Relaxed surfaces of NaHgInZn2Te5 (P212121)

Miller indices refer to the conventional cell with roughly a = 10.8 Å, b = 10.6 Å, c = 10.7 Å. A slab's termination, or an adsorbate's site, needn't be the most stable one. Unless it was free, the lattice is the bulk crystal's, which may come from another functional.

A (120) slab (12 Hg, 12 In, 12 Na, 60 Te and 24 Zn atoms), relaxed in r2SCAN+rVV10 with the first 48 atoms held:
120
Lattice="10.6581 0 0 0 24.0599 0 0 0 29" pbc="T T F"
Na 3.95 11.673 11.626
Na 6.709 17.652 11.7
Zn 4.889 2.215 12.012
Te 0.653 19.684 12.058
Te 0.489 5.264 12.245
Te 5.818 14.257 12.176
Zn 10.218 17.306 12.409
Te 5.982 23.897 12.363
Na 1.379 1.869 12.721
Na 9.279 7.848 12.795
Zn 4.057 22.143 12.844
Te 6.447 9.972 12.897
Te 10.005 13.197 13.017
Te 1.795 16.083 13.244
Hg 8.749 4.165 13.349
Te 4.84 19.664 13.411
Zn 5.769 7.497 13.502
Hg 1.909 9.746 14.231
Te 8.863 21.625 14.206
Te 2.101 23.153 14.24
Te 4.211 3.246 14.341
In 8.496 11.247 14.335
Te 8.557 17.042 14.435
In 2.162 5.164 14.475
Zn 6.601 15.32 14.486
Zn 1.272 13.886 14.701
In 7.492 24.042 14.712
Te 9.54 1.9 14.845
Te 3.228 12.163 14.752
Te 7.43 6.052 14.947
In 3.167 17.958 14.851
Te 3.534 7.581 14.98
Hg 7.238 19.46 14.955
Zn 0.44 21.709 15.685
Hg 3.42 0.981 15.838
Te 10.169 9.542 15.776
Te 7.125 13.123 15.942
Te 4.676 16.008 16.169
Zn 9.386 7.063 16.342
Te 1.118 19.234 16.289
Na 3.95 21.358 16.392
Na 6.709 3.277 16.466
Te 0.653 5.309 16.824
Zn 4.889 11.9 16.778
Te 5.818 23.942 16.942
Te 0.489 14.949 17.011
Te 5.982 9.521 17.128
Zn 10.218 2.931 17.175
Te 0.613 19.808 7.409
Te 5.804 14.402 7.654
Te 6.952 0.098 7.803
Te 5.028 3.867 7.985
Te 10.223 3.529 8.107
Te 1.852 6.56 8.213
Na 1.45 16.243 8.201
Na 9.341 22.189 8.212
Zn 4.276 12.613 8.603
Zn 9.999 6.128 8.686
Te 4.787 10.063 8.675
Hg 9.231 18.834 8.947
Te 9.008 11.906 9.166
Te 4.111 17.574 9.21
In 8.418 1.835 9.352
Te 2.086 13.511 9.623
In 2.196 19.48 9.724
Te 3.362 2.658 9.847
Zn 1.412 4.495 9.81
Zn 6.105 5.461 9.766
Te 8.04 7.202 9.802
In 7.442 14.155 9.845
Zn 6.25 22.703 9.752
Hg 2.026 0.04 9.881
In 3.048 8.323 10.056
Hg 7.264 10.017 10.142
Te 9.433 16.281 10.066
Te 3.684 21.966 10.107
Te 7.42 20.447 10.38
Te 10.136 0.004 10.899
Zn 0.329 12.009 10.899
Hg 3.535 15.582 11.07
Te 7.101 3.418 11.256
Te 4.409 6.363 11.554
Te 1.023 9.545 11.554
Zn 9.456 21.485 11.633
Na 9.205 17.557 17.428
Zn 3.959 7.868 17.589
Te 6.427 19.715 17.645
Te 9.825 22.847 17.69
Na 1.157 11.517 17.85
Te 1.789 1.705 17.999
Hg 8.855 13.666 18.093
Te 4.7 5.267 18.195
Zn 5.661 17.261 18.25
Zn 1.397 23.325 18.819
Hg 1.854 18.878 18.969
Hg 7.293 5.043 19.061
Te 8.947 7.255 19.08
Te 3.905 12.582 19.147
Te 2.188 8.78 19.219
In 8.455 20.878 19.203
Zn 6.914 0.837 19.282
Te 8.714 2.715 19.284
In 7.693 9.842 19.293
In 2.276 14.88 19.255
Zn 0.899 6.54 19.425
Te 7.458 15.81 19.501
Te 3.093 21.683 19.577
In 3.211 3.384 19.771
Te 3.719 17.205 20.024
Te 9.3 11.88 20.228
Zn 4.883 23.22 20.433
Hg 5.037 9.701 20.538
Zn 9.687 16.584 20.529
Te 10.191 19.143 20.587
Na 6.481 13.207 20.707
Te 7.396 22.812 20.935
Te 5.019 1.708 21.03
Na 3.778 6.781 20.999
Te 1.418 4.819 21.275
Te 0.505 14.717 21.409

A (010) slab (4 Hg, 4 In, 4 Na, 20 Te and 8 Zn atoms), relaxed in r2SCAN+rVV10 with the first 20 atoms held:
40
Lattice="10.6581 0 0 0 10.7938 0 0 0 27.0301" pbc="T T F"
Zn 4.889 6.634 11.357
Te 10.169 4.076 11.499
Te 3.534 1.966 11.651
Hg 8.749 8.974 11.695
Na 1.379 6.637 12.146
Te 7.43 0.58 12.296
In 2.162 10.368 12.265
Te 5.982 4.655 12.722
Te 4.211 8.588 12.992
Zn 9.386 2.102 13.102
Zn 4.057 3.295 13.928
Te 9.54 7.603 14.038
Te 0.653 0.742 14.308
Te 2.101 4.817 14.734
In 7.492 5.823 14.765
Na 6.709 9.553 14.884
Hg 3.42 7.217 15.335
Te 8.863 3.431 15.379
Te 4.84 1.321 15.531
Zn 10.218 9.556 15.673
Te 10.237 5.954 7.401
Te 6.81 3.112 8.574
Zn 1.083 7.193 8.962
Te 3.37 5.998 9.33
In 8.453 5.219 9.36
Na 9.159 1.389 9.658
Te 7.018 7.555 10.001
Te 0.522 9.486 10.176
Hg 2.012 3.927 10.423
Zn 6.099 2.377 10.888
Zn 0.77 3.02 16.142
Hg 7.341 1.47 16.607
Te 5.851 6.705 16.854
Te 1.688 8.635 17.029
Na 3.83 4.008 17.372
In 3.124 0.178 17.67
Te 8.699 10.192 17.7
Zn 6.412 8.997 18.068
Te 1.481 2.285 18.456
Te 4.908 10.237 19.629
